Relaxed crystal structures

Li4Cr3VO8 (C2/m), relaxed in r2SCAN+U:
{"group": "C2/m", "cell": {"a": 10.18, "b": 5.799, "c": 5.055, "beta": 109.38}, "sites": [["Li", "4e", 0.25, 0.25, 0], ["Li", "4i", 0.2489, 0, 0.4941], ["Cr", "2a", 0, 0, 0], ["Cr", "4h", 0, 0.2496, 0.5], ["V", "2b", 0, 0.5, 0], ["O", "4i", 0.1131, 0, 0.7441], ["O", "4i", 0.3858, 0, 0.259], ["O", "8j", 0.1142, 0.2476, 0.2456]]}

LiCrVO3 (C2/m), relaxed in r2SCAN+U:
{"group": "C2/m", "cell": {"a": 5.142, "b": 8.791, "c": 5.207, "beta": 110.64}, "sites": [["Cr", "4g", 0, 0.1683, 0], ["V", "2b", 0, 0.5, 0], ["V", "2c", 0, 0, 0.5], ["Li", "4h", 0, 0.6667, 0.5], ["O", "4i", 0.2313, 0, 0.2322], ["O", "8j", 0.2608, 0.3258, 0.2324]]}

LiCrVO3 (C2/m), relaxed in PBE+U:
{"group": "C2/m", "cell": {"a": 5.178, "b": 8.931, "c": 5.31, "beta": 111.12}, "sites": [["Cr", "4g", 0, 0.1684, 0], ["V", "2b", 0, 0.5, 0], ["V", "2c", 0, 0, 0.5], ["Li", "4h", 0, 0.6685, 0.5], ["O", "4i", 0.2292, 0, 0.2326], ["O", "8j", 0.2633, 0.3257, 0.2303]]}

LiCrV2O4 (Cmmm), relaxed in r2SCAN+U:
{"group": "Cmmm", "cell": {"a": 6.041, "b": 8.515, "c": 2.976}, "sites": [["Cr", "2a", 0, 0, 0], ["Li", "2b", 0.5, 0, 0], ["V", "4f", 0.25, 0.25, 0.5], ["O", "4h", 0.2297, 0, 0.5], ["O", "4i", 0, 0.236, 0]]}

LiCrV2O4 (C2/c), relaxed in r2SCAN+U:
{"group": "C2/c", "cell": {"a": 5.86, "b": 11.969, "c": 5.26, "beta": 125.76}, "sites": [["Cr", "4e", 0, 0.0599, 0.25], ["Li", "4e", 0, 0.5606, 0.25], ["V", "4e", 0, 0.3179, 0.25], ["V", "4e", 0, 0.8115, 0.25], ["O", "8f", 0.2288, 0.0571, 0.7217], ["O", "8f", 0.2619, 0.3181, 0.7518]]}

LiCrVO3 (C2/m), relaxed in r2SCAN+U:
{"group": "C2/m", "cell": {"a": 5.009, "b": 8.915, "c": 5.152, "beta": 108.51}, "sites": [["Cr", "4g", 0, 0.1644, 0], ["Li", "2b", 0, 0.5, 0], ["Li", "2c", 0, 0, 0.5], ["V", "4h", 0, 0.6599, 0.5], ["O", "4i", 0.2274, 0, 0.2338], ["O", "8j", 0.2478, 0.3239, 0.232]]}

LiCrV2O4 (P2/c), relaxed in r2SCAN+U:
{"group": "P2/c", "cell": {"a": 5.794, "b": 6.035, "c": 5.046, "beta": 122.01}, "sites": [["Cr", "2e", 0, 0.1222, 0.25], ["Li", "2f", 0.5, 0.1181, 0.25], ["V", "2e", 0, 0.6283, 0.25], ["V", "2f", 0.5, 0.6281, 0.25], ["O", "4g", 0.2298, 0.1132, 0.7196], ["O", "4g", 0.244, 0.6369, 0.7524]]}

Li3Cr3V4O10 (C2/m), relaxed in r2SCAN+U:
{"group": "C2/m", "cell": {"a": 5.285, "b": 14.946, "c": 5.04, "beta": 111.52}, "sites": [["Cr", "2a", 0, 0, 0], ["Cr", "4h", 0, 0.0978, 0.5], ["Li", "2d", 0, 0.5, 0.5], ["Li", "4g", 0, 0.4065, 0], ["V", "4g", 0, 0.2013, 0], ["V", "4h", 0, 0.3036, 0.5], ["O", "4i", 0.7787, 0, 0.2508], ["O", "8j", 0.2281, 0.0951, 0.2554], ["O", "8j", 0.7582, 0.1946, 0.2599]]}

LiCrVO3 (C2), relaxed in r2SCAN+U:
{"group": "C2", "cell": {"a": 5.128, "b": 8.935, "c": 5.057, "beta": 108.4}, "sites": [["Cr", "2a", 0, 0.167, 0], ["Cr", "2a", 0, 0.8346, 0], ["V", "2a", 0, 0.4942, 0], ["V", "2b", 0, 0.6584, 0.5], ["Li", "2b", 0, -0.0079, 0.5], ["Li", "2b", 0, 0.3256, 0.5], ["O", "4c", 0.2232, 0.0007, 0.2343], ["O", "4c", 0.2499, 0.3229, 0.2371], ["O", "4c", 0.2437, 0.6733, 0.226]]}

LiCrVO3 (C2), relaxed in PBE+U:
{"group": "C2", "cell": {"a": 5.185, "b": 9.046, "c": 5.121, "beta": 108.31}, "sites": [["Cr", "2a", 0, 0.167, 0], ["Cr", "2a", 0, 0.8348, 0], ["V", "2a", 0, 0.495, 0], ["V", "2b", 0, 0.659, 0.5], ["Li", "2b", 0, -0.0095, 0.5], ["Li", "2b", 0, 0.3243, 0.5], ["O", "4c", 0.2224, 0.0018, 0.2332], ["O", "4c", 0.2495, 0.3228, 0.2356], ["O", "4c", 0.2423, 0.6742, 0.2244]]}
